Relaxed surfaces of NbW7V2 (P2/m)

Miller indices refer to the conventional cell with roughly a = 2.7 Å, b = 4.4 Å, c = 12.9 Å, beta = 94.0°. A slab's termination, or an adsorbate's site, needn't be the most stable one. Unless it was free, the lattice is the bulk crystal's, which may come from another functional.

A (010) slab (3 Nb, 6 V and 21 W atoms), relaxed in r2SCAN with the first 10 atoms held:
30
Lattice="2.7374 0 0 0.8955 12.8279 0 0 0 25.858" pbc="T T F"
Nb 0 0 11.821
W 1.808 2.66 11.821
V 0.901 5.182 11.821
V 2.732 7.646 11.821
W 1.825 10.168 11.821
W 0.906 1.334 14.037
W 2.73 3.924 14.037
W 1.816 6.414 14.037
W 0.903 8.904 14.037
W 2.727 11.493 14.037
Nb 0 0 7.277
W 1.805 2.67 7.458
V 0.887 5.168 7.529
V 2.746 7.659 7.529
W 1.828 10.157 7.458
W 0.92 1.311 9.552
W 2.727 3.906 9.615
W 1.816 6.414 9.64
W 0.906 8.922 9.615
W 2.713 11.517 9.552
V 0.911 5.169 16.248
V 2.722 7.659 16.248
Nb 0 0 16.291
W 1.813 2.644 16.269
W 1.82 10.183 16.269
W 1.816 6.414 18.326
W 2.738 3.9 18.398
W 0.895 8.928 18.398
W 0.91 1.325 18.463
W 2.723 11.503 18.463

A (001) slab (1 Nb, 2 V and 7 W atoms), relaxed in r2SCAN with the first 4 atoms held:
10
Lattice="2.7374 0 0 0 4.4312 0 0 0 26.2735" pbc="T T F"
W 0.007 2.216 11.314
V 1.836 0 12.572
W 0.921 2.216 13.804
V 0.006 0 15.036
Nb 0.116 0 7.499
W 1.824 2.216 8.738
W 0.925 0 10.036
W 1.849 2.216 16.303
W 0.904 0 17.586
W 2.646 2.216 18.714

A (11-2) slab (5 Nb, 10 V and 35 W atoms), relaxed in r2SCAN:
50
Lattice="5.2086 0 0 -2.4067 13.4064 0 0 0 23.7336" pbc="T T F"
Nb 2.788 13.389 7.276
W 2.362 1.383 7.437
W -0.493 2.79 7.464
W 1.896 4.102 7.472
V -0.961 5.425 7.542
W 1.421 6.725 7.537
W 0.908 9.324 7.501
W 3.265 10.607 7.49
W 0.378 12.011 7.455
V 3.746 8.022 7.575
Nb 3.766 0.674 9.596
W 0.913 2.044 9.592
W 3.281 3.439 9.627
W 0.45 4.755 9.644
W 1.844 11.338 9.624
W -1.014 12.705 9.606
V 2.809 6.083 9.66
W -0.031 7.382 9.678
V 2.316 8.693 9.67
W -0.529 10.006 9.661
Nb 2.331 1.354 11.867
W 4.7 2.726 11.869
W 1.844 4.102 11.866
W 4.216 5.424 11.862
V 1.369 6.745 11.866
W 3.732 8.057 11.867
V 0.887 9.369 11.868
W 3.249 10.69 11.871
W 0.411 12.011 11.868
W 2.765 13.387 11.864
W 3.749 0.663 14.142
Nb 0.896 2.033 14.138
W 3.27 3.408 14.128
W 0.412 4.775 14.11
W 2.785 6.108 14.073
V -0.06 7.42 14.063
W 2.287 8.732 14.056
V -0.553 10.03 14.073
W 1.805 11.358 14.09
W -1.025 12.674 14.106
W 4.199 5.506 16.243
W 1.347 6.789 16.233
V 3.718 8.092 16.158
W 0.835 9.389 16.197
V 3.217 10.688 16.192
W 2.3 1.324 16.296
W 1.878 4.103 16.279
W 0.36 12.011 16.262
W 2.749 13.324 16.27
Nb 4.676 2.725 16.458

A (103) slab (5 Nb, 10 V and 35 W atoms), relaxed in r2SCAN:
50
Lattice="4.4312 0 0 0 15.7323 0 0 0 23.8402" pbc="T T F"
Nb 0 11.009 7.297
W 2.216 6.161 7.502
W 0 7.73 7.463
W 2.216 9.326 7.474
W 2.216 12.641 7.509
W 2.216 0.024 7.567
W 2.216 3.076 7.582
V 0 4.6 7.607
W 0 14.21 7.558
V 0 1.547 7.682
W 2.216 7.775 9.646
Nb 0 9.399 9.638
W 2.216 11.003 9.633
W 2.216 1.52 9.739
V 0 3.058 9.74
W 2.216 4.604 9.699
W 0 6.179 9.66
W 0 12.593 9.682
W 2.216 14.167 9.697
V 0 15.714 9.737
V 0 1.478 11.93
W 2.216 3.034 11.939
W 0 4.597 11.925
W 2.216 6.195 11.927
Nb 0 7.809 11.92
W 2.216 9.422 11.913
W 0 11.02 11.915
W 2.216 12.583 11.901
V 0 14.139 11.91
W 2.216 15.675 11.92
W 2.216 1.45 14.144
W 2.216 11.014 14.141
V 0 12.559 14.1
W 2.216 14.097 14.101
V 0 15.635 14.103
W 0 3.024 14.158
W 2.216 4.614 14.207
Nb 0 6.218 14.202
W 2.216 7.842 14.194
W 0 9.438 14.18
V 0 11.017 16.233
V 0 14.071 16.158
W 0 1.407 16.283
W 2.216 2.976 16.332
W 2.216 9.457 16.338
W 2.216 12.542 16.258
W 2.216 15.593 16.273
W 2.216 6.291 16.366
W 0 7.887 16.378
Nb 0 4.608 16.544

A (015) slab (5 Nb, 10 V and 35 W atoms), relaxed in r2SCAN:
50
Lattice="2.7374 0 0 0.8955 25.6016 0 0 0 23.8245" pbc="T T F"
Nb 2.746 15.243 7.282
W 0.892 17.914 7.392
W 1.804 20.548 7.408
W 1.855 12.604 7.492
W 2.745 23.142 7.477
V 0.049 0.092 7.609
W 0.912 10.079 7.611
W 0.922 2.654 7.68
V 1.804 5.115 7.748
W 2.694 7.59 7.673
W 0.937 13.974 9.615
W 1.814 16.546 9.561
Nb 2.734 19.164 9.585
W 0.913 21.781 9.6
W 1.841 1.347 9.748
W 2.742 11.414 9.71
W 1.825 24.383 9.658
V 2.755 3.875 9.806
W 0.902 6.383 9.828
V 1.821 8.886 9.774
W 2.743 15.266 11.815
W 0.922 17.812 11.845
W 0.921 10.208 11.912
V 1.839 12.736 11.854
W 1.828 20.408 11.87
Nb 2.737 23.009 11.912
W 0.014 0.009 11.954
W 0.92 2.604 11.979
W 1.837 5.15 12.009
V 2.741 7.681 11.97
W 0.94 14.033 13.996
V 1.824 16.542 14.018
W 1.838 9.002 14.114
V 2.758 11.53 14.051
W 2.739 19.07 14.077
Nb 1.845 1.252 14.239
W 0.905 6.443 14.21
W 0.913 21.635 14.166
W 1.825 24.237 14.224
W 2.766 3.871 14.263
V 2.775 15.301 16.076
W 0.92 17.763 16.144
W 0.93 10.338 16.214
W 1.885 12.826 16.151
V 1.793 20.324 16.216
W 2.724 7.813 16.332
W 2.729 22.876 16.347
W 0.949 2.502 16.432
W 0.934 25.47 16.417
Nb 1.833 5.173 16.543

A (013) slab (4 Nb, 8 V and 28 W atoms), relaxed in r2SCAN:
40
Lattice="2.7374 0 0 0.8955 18.4736 0 0 0 27.5947" pbc="T T F"
W 3.5 17.448 7.659
W 0.842 1.36 8.127
W 1.838 3.79 8.621
V 0.834 13.273 8.803
Nb 2.727 6.334 9.041
W 1.81 15.657 9.308
W 0.866 8.871 9.752
V 2.722 18.076 9.903
W 1.815 11.387 10.334
W 2.73 2.063 10.486
W 0.924 4.551 11.021
W 2.753 13.884 11.054
W 1.802 7.046 11.569
V 0.916 16.355 11.714
Nb 2.729 9.561 12.2
W 0.923 0.332 12.325
V 1.821 2.794 12.902
W 0.92 12.076 12.86
W 2.732 5.255 13.472
W 1.824 14.595 13.516
W 0.914 7.726 14.079
W 2.743 17.066 14.122
V 2.758 1.053 14.693
W 1.818 10.245 14.734
W 0.919 3.516 15.27
Nb 2.746 12.76 15.395
V 1.821 5.965 15.88
W 0.936 15.275 16.025
W 2.722 8.437 16.541
W 1.813 17.77 16.574
W 1.849 1.784 17.109
W 0.922 10.934 17.261
V 2.753 4.244 17.692
W 1.871 13.45 17.842
W 0.928 6.664 18.287
Nb 2.747 15.987 18.554
V 1.904 9.048 18.792
W 0.004 0.057 18.974
W 1 2.487 19.468
W 1.975 4.873 19.936

A (011) slab (3 Nb, 6 V and 21 W atoms), relaxed in r2SCAN:
30
Lattice="2.7374 0 0 0.8955 13.5717 0 0 0 26.5407" pbc="T T F"
W 2.615 12.826 7.521
V 0.894 6.335 7.704
W 1.774 4.017 8.274
W 0.797 10.533 8.345
Nb 2.746 1.462 8.882
W 1.864 8.244 9.179
W 1.799 12.521 9.905
W 2.759 5.872 9.984
W 0.929 3.4 10.704
V 2.72 10.131 10.774
W 1.812 0.929 11.529
V 0.918 7.777 11.666
W 0.875 12.05 12.428
W 1.831 5.37 12.47
Nb 2.737 2.894 13.27
W 1.816 9.679 13.27
W 0.906 0.417 14.071
W 2.758 7.309 14.113
V 2.715 11.582 14.874
W 0.925 4.858 15.012
W 1.808 2.387 15.837
V 0.913 9.227 15.766
W 1.834 6.838 16.635
W 3.611 13.487 16.556
W 1.769 11.114 17.361
Nb 2.729 4.325 17.658
W 2.836 8.825 18.195
W 0.963 1.771 18.266
V 2.739 13.024 18.837
W 1.018 6.533 19.019

A (012) slab (6 Nb, 12 V and 42 W atoms), relaxed in r2SCAN:
60
Lattice="2.7374 0 0 -0.9464 31.1831 0 0 0 25.7172" pbc="T T F"
Nb 1.71 31.157 7.437
W 0.767 11.137 8.033
W 1.662 26.727 7.993
V 1.734 22.424 8.347
V 0.832 6.817 8.377
W 0.846 2.34 8.486
W 1.716 17.94 8.526
W 1.734 13.413 8.932
W -0.039 29 8.873
W 1.804 9.069 9.321
W -0.029 24.67 9.29
W 1.814 4.685 9.532
W -0.042 20.282 9.507
W -0.008 15.745 9.823
W 1.809 0.167 9.913
V -0.011 11.345 10.346
V 0.897 26.936 10.324
W 0.015 6.991 10.702
W 0.917 22.593 10.673
Nb -0.01 2.52 11.008
Nb 0.895 18.091 10.959
W 0.897 13.634 11.386
W 1.791 29.224 11.413
V 0.928 9.288 11.807
V 1.817 24.89 11.794
W 0.92 4.868 12.134
W 1.825 20.452 12.096
W 0.912 0.345 12.506
W 1.819 15.93 12.454
W 1.816 11.574 12.859
W -0.025 27.165 12.859
W -0.017 22.802 13.211
W 1.814 7.217 13.263
W 1.808 2.696 13.621
W -0.024 18.28 13.584
V -0.033 13.859 13.91
V 0.87 29.441 13.923
W -0.001 9.513 14.331
W 0.896 25.107 14.304
Nb 0.905 20.628 14.709
Nb 0.001 5.057 14.758
W 2.716 0.554 15.044
W 0.881 16.157 15.015
V 0.907 11.803 15.371
V 1.789 27.395 15.393
W 1.824 22.981 15.804
W 0.903 7.403 15.894
W 0.937 2.865 16.21
W 1.819 18.462 16.185
W 1.829 14.079 16.396
W -0.022 29.661 16.427
W 1.899 9.735 16.786
W -0.012 25.331 16.844
W 1.917 5.208 17.191
W 0.05 20.808 17.231
V 0.064 16.331 17.34
V 1.899 0.723 17.371
W 0.129 12.01 17.684
W 1.025 27.604 17.724
Nb 0.977 23.174 18.28

A (102) slab (10 Nb, 20 V and 70 W atoms), relaxed in r2SCAN:
100
Lattice="4.4312 0 0 0 28.6451 0 0 0 27.0387" pbc="T T F"
Nb 0 28.491 7.479
W 2.216 12.459 7.749
W 2.216 26.897 7.744
W 0 10.947 7.91
W 0 25.365 7.975
W 2.216 9.444 8.18
W 2.216 23.834 8.241
V 0 7.956 8.51
V 0 22.341 8.581
W 2.216 6.47 8.728
W 2.216 20.855 8.777
V 0 4.995 9.054
V 0 19.374 9.095
W 2.216 3.488 9.174
W 2.216 17.86 9.198
W 0 1.962 9.396
W 0 16.339 9.389
W 2.216 0.394 9.511
W 2.216 14.759 9.488
Nb 0 13.188 9.585
Nb 0 27.417 9.84
W 2.216 11.474 10.009
W 2.216 25.807 10.096
W 0 9.893 10.281
W 0 24.222 10.367
W 2.216 8.334 10.581
W 2.216 22.689 10.657
V 0 6.821 10.862
V 0 21.172 10.926
W 2.216 5.306 11.101
W 2.216 19.663 11.14
V 0 3.797 11.331
V 0 18.148 11.347
W 2.216 2.283 11.548
W 2.216 16.615 11.516
W 0 15.073 11.73
W 0 0.744 11.818
W 2.216 13.493 11.933
W 2.216 27.81 12.064
Nb 0 11.89 12.202
Nb 0 26.208 12.321
W 2.216 10.282 12.518
W 2.216 24.614 12.612
W 0 8.696 12.764
W 0 23.034 12.854
W 2.216 7.153 13.041
W 2.216 21.494 13.107
V 0 5.633 13.288
V 0 19.962 13.325
W 2.216 4.117 13.519
W 2.216 18.44 13.519
V 0 16.918 13.714
V 0 2.602 13.75
W 2.216 15.386 13.931
W 2.216 1.082 13.997
W 0 13.846 14.185
W 0 28.184 14.275
W 2.216 12.266 14.427
W 2.216 26.598 14.521
Nb 0 10.672 14.718
Nb 0 24.99 14.837
W 2.216 9.07 14.975
W 2.216 23.387 15.106
W 0 7.491 15.22
W 0 21.806 15.308
W 2.216 5.952 15.491
W 2.216 20.265 15.523
V 0 4.438 15.708
V 0 18.732 15.692
W 2.216 2.928 15.938
W 2.216 17.216 15.899
V 0 15.708 16.113
V 0 1.413 16.176
W 2.216 14.191 16.382
W 2.216 28.546 16.458
W 0 12.658 16.672
W 0 26.987 16.758
W 2.216 11.073 16.943
W 2.216 25.406 17.029
Nb 0 9.463 17.198
W 2.216 7.841 17.528
Nb 0 23.692 17.454
W 0 6.273 17.642
W 0 20.541 17.649
W 2.216 22.121 17.551
W 2.216 19.02 17.841
W 2.216 4.747 17.865
V 0 17.506 17.944
V 0 3.24 17.985
W 2.216 1.765 18.311
W 2.216 16.025 18.262
V 0 0.279 18.529
V 0 14.539 18.458
W 2.216 13.046 18.798
W 2.216 27.436 18.858
W 0 11.515 19.064
W 0 25.933 19.129
W 2.216 9.983 19.295
W 2.216 24.42 19.29
Nb 0 8.388 19.56

A (10-2) slab (4 Nb, 8 V and 28 W atoms), relaxed in r2SCAN with the first 20 atoms held:
40
Lattice="4.4312 0 0 0 13.6207 0 0 0 23.8451" pbc="T T F"
Nb 0 0.92 9.987
W 0 3.738 9.968
V 0 6.418 9.974
V 0 9.043 10
W 0 11.723 10.005
W 2.216 2.793 11.263
W 2.216 5.539 11.253
W 2.216 8.191 11.276
W 2.216 10.843 11.299
W 2.216 13.589 11.289
W 0 4.658 12.546
Nb 0 1.841 12.565
V 0 7.338 12.552
V 0 9.964 12.578
W 0 12.644 12.583
W 2.216 3.713 13.841
W 2.216 6.459 13.831
W 2.216 0.889 13.867
W 2.216 9.111 13.854
W 2.216 11.763 13.877
Nb 0 0.082 7.427
W 0 2.917 7.586
W 0 10.916 7.617
V 0 5.658 7.665
V 0 8.311 7.691
W 2.216 1.892 8.678
W 2.216 4.645 8.691
W 2.216 7.3 8.734
W 2.216 9.962 8.733
W 2.216 12.707 8.699
W 0 5.565 15.128
V 0 8.216 15.117
V 0 10.846 15.137
Nb 0 2.738 15.218
W 0 13.532 15.163
W 2.216 7.244 16.241
W 2.216 9.889 16.249
W 2.216 1.692 16.29
W 2.216 4.544 16.254
W 2.216 12.573 16.283

A (100) slab (8 Nb, 16 V and 56 W atoms), relaxed in r2SCAN:
80
Lattice="4.4312 0 0 0 25.7182 0 0 0 25.7031" pbc="T T F"
Nb 0 0.002 7.505
W 2.216 3.857 7.931
W 2.216 16.778 7.914
V 0 7.588 8.276
V 0 20.523 8.3
W 2.216 24.343 8.347
W 2.216 11.421 8.376
W 0 2.552 8.622
W 0 15.479 8.6
W 2.216 6.282 8.901
W 2.216 19.196 8.918
W 0 10.082 9.059
W 0 23.009 9.09
W 2.216 14.064 9.231
W 2.216 1.171 9.276
V 0 5.034 9.583
V 0 17.937 9.59
W 2.216 8.757 9.752
W 2.216 21.637 9.798
Nb 0 12.688 9.896
Nb 0 25.533 10.143
W 2.216 3.689 10.435
W 2.216 16.567 10.4
V 0 7.443 10.669
V 0 20.338 10.688
W 2.216 11.3 10.877
W 2.216 24.168 10.97
W 0 15.255 11.188
W 0 2.382 11.257
W 2.216 6.131 11.493
W 2.216 19.011 11.499
W 0 9.924 11.678
W 0 22.786 11.764
W 2.216 13.852 11.943
W 2.216 1.007 12.058
V 0 4.819 12.338
V 0 17.693 12.307
W 2.216 8.588 12.529
W 2.216 21.455 12.577
Nb 0 12.476 12.789
Nb 0 25.339 12.914
W 2.216 16.36 13.127
W 2.216 3.508 13.174
V 0 7.278 13.365
V 0 20.122 13.396
W 2.216 11.089 13.645
W 2.216 23.963 13.76
W 0 15.029 13.939
W 0 2.172 14.025
W 2.216 5.965 14.21
W 2.216 18.804 14.204
W 0 9.714 14.447
W 0 22.56 14.515
W 2.216 13.646 14.733
W 2.216 0.796 14.826
V 0 4.653 15.034
V 0 17.477 15.015
W 2.216 8.407 15.268
W 2.216 21.248 15.304
Nb 0 12.282 15.561
Nb 0 25.127 15.807
W 2.216 16.177 15.905
W 2.216 3.339 15.951
V 0 7.062 16.12
V 0 19.877 16.113
W 2.216 10.925 16.427
W 2.216 23.751 16.472
W 0 2.015 16.645
W 0 14.806 16.614
W 2.216 5.815 16.802
W 2.216 18.619 16.785
W 0 9.545 17.081
W 0 22.336 17.103
W 2.216 0.676 17.327
V 0 4.509 17.427
W 2.216 13.471 17.356
V 0 17.292 17.404
W 2.216 8.239 17.772
W 2.216 21.037 17.79
Nb 0 12.095 18.198

A (101) slab (4 Nb, 8 V and 28 W atoms), relaxed in r2SCAN with the first 14 atoms held:
40
Lattice="4.4312 0 0 0 13.3324 0 0 0 25.2534" pbc="T T F"
V 0 6.609 11.037
W 2.216 0.039 11.073
W 2.216 5.174 11.581
Nb 0 11.841 11.581
V 0 3.74 12.126
W 2.216 10.31 12.09
W 0 8.789 12.596
W 2.216 2.281 12.658
W 2.216 7.321 13.139
W 0 0.814 13.201
V 0 5.863 13.67
W 2.216 12.625 13.707
W 2.216 4.428 14.215
Nb 0 11.095 14.215
W 2.216 3.671 7.613
W 0 2.256 8.065
W 2.216 8.719 8.155
W 2.216 0.786 8.528
V 0 7.321 8.612
Nb 0 12.566 8.839
W 2.216 5.91 9.01
V 0 4.471 9.471
W 2.216 11.061 9.493
W 0 9.556 9.929
W 2.216 3.016 10.027
W 2.216 8.069 10.54
W 0 1.546 10.563
V 0 2.993 14.728
W 2.216 9.58 14.762
W 0 8.076 15.222
W 2.216 1.537 15.353
W 0 0.048 15.778
W 2.216 6.611 15.801
V 0 5.12 16.158
W 2.216 11.898 16.265
W 2.216 3.786 16.691
Nb 0 10.381 16.916
V 0 2.368 17.011
W 2.216 8.797 17.257
W 0 7.342 17.605

A (110) slab (5 Nb, 10 V and 35 W atoms), relaxed in r2SCAN with the first 18 atoms held:
50
Lattice="5.2086 0 0 0.4707 12.8505 0 0 0 25.9456" pbc="T T F"
V 2.805 4.942 11.123
W 0.441 11.266 11.11
W 5.171 6.149 11.581
Nb 2.802 12.574 11.581
V 2.328 7.356 12.04
W 4.692 1.033 12.053
W 1.843 2.332 12.529
W 4.691 8.589 12.505
W 4.212 3.571 12.983
W 1.852 9.828 12.959
V 1.366 4.804 13.448
W 4.21 11.128 13.434
W 3.732 6.011 13.906
Nb 1.363 12.436 13.906
W 3.254 0.895 14.378
V 0.889 7.218 14.364
W 3.252 8.451 14.83
W 0.404 2.194 14.853
W 2.286 1.474 7.554
V 5.14 7.691 7.699
W 4.626 2.625 8.001
W 2.344 8.851 8.025
W 1.824 3.818 8.385
W 4.692 10.024 8.366
V 4.188 5.033 8.846
W 1.838 11.347 8.769
Nb 4.248 12.692 9.117
W 1.4 6.291 9.278
W 0.925 1.154 9.68
V 3.777 7.505 9.744
W 3.277 2.452 10.215
W 0.925 8.728 10.216
W 3.298 9.992 10.642
W 0.447 3.697 10.664
W 2.766 3.419 15.29
W 0.416 9.698 15.295
V 5.126 4.66 15.727
W 2.794 11.001 15.778
W 2.264 5.885 16.186
Nb 5.143 12.317 16.293
V 4.681 7.081 16.641
W 1.854 0.759 16.765
W 4.205 2.112 17.157
W 1.848 8.361 17.166
W 1.356 3.328 17.563
W 4.239 9.598 17.572
V 3.753 4.555 17.855
W 1.398 10.811 17.984
W 0.819 5.745 18.251
Nb 3.703 12.035 18.515

A (010) slab (6 Nb, 12 V and 42 W atoms), relaxed in r2SCAN:
60
Lattice="2.7374 0 0 -0.9464 25.6557 0 0 0 28.0736" pbc="T T F"
Nb 0.057 0.149 7.395
W 1.811 2.754 7.495
V 0.895 5.2 7.589
V -0.013 7.586 7.6
W 1.791 9.998 7.553
W 0.016 11.554 9.499
W 0.834 24.29 9.514
W 0.909 1.318 9.579
W 1.81 14.169 9.571
W 1.777 21.74 9.641
W -0.011 3.909 9.679
W 1.823 6.409 9.735
W 0.923 8.925 9.678
W 0.901 16.739 9.659
W -0.028 19.233 9.742
W 1.828 10.213 11.826
Nb 0.912 12.837 11.755
W -0.016 15.463 11.781
V 1.809 17.989 11.811
V 0.865 20.488 11.809
W -0.05 23.004 11.785
Nb 1.785 25.633 11.792
W 1.815 2.626 11.863
V 0.91 5.16 11.901
V -0.016 7.665 11.908
W -0.017 11.512 14.036
W 1.813 14.131 14.018
W 0.899 16.724 14.01
W -0.028 19.243 14.009
W 1.782 21.758 14.016
W 0.878 24.34 14.037
W 0.917 1.303 14.055
W 0.004 3.896 14.063
W 1.813 6.415 14.064
W 0.886 8.931 14.058
W -0.027 15.454 16.211
V 1.806 17.988 16.172
V 0.88 20.493 16.165
W -0.014 23.041 16.247
Nb 0.016 0.009 16.319
W 1.826 2.635 16.292
V 0.913 5.161 16.262
V -0.031 7.66 16.265
W 1.792 10.176 16.289
Nb 0.89 12.805 16.281
W 1.814 6.405 18.332
W -0.018 19.237 18.339
W 0.005 3.911 18.415
W 0.882 8.912 18.433
W 0.884 16.737 18.395
W 1.818 21.753 18.395
W 0.915 1.342 18.503
W 1.805 14.146 18.495
W -0.062 11.463 18.56
W 0.912 24.382 18.575
V 1.79 18.028 20.485
V 0.883 20.414 20.474
W -0.051 22.826 20.52
W -0.031 15.582 20.579
Nb 0.952 12.977 20.679
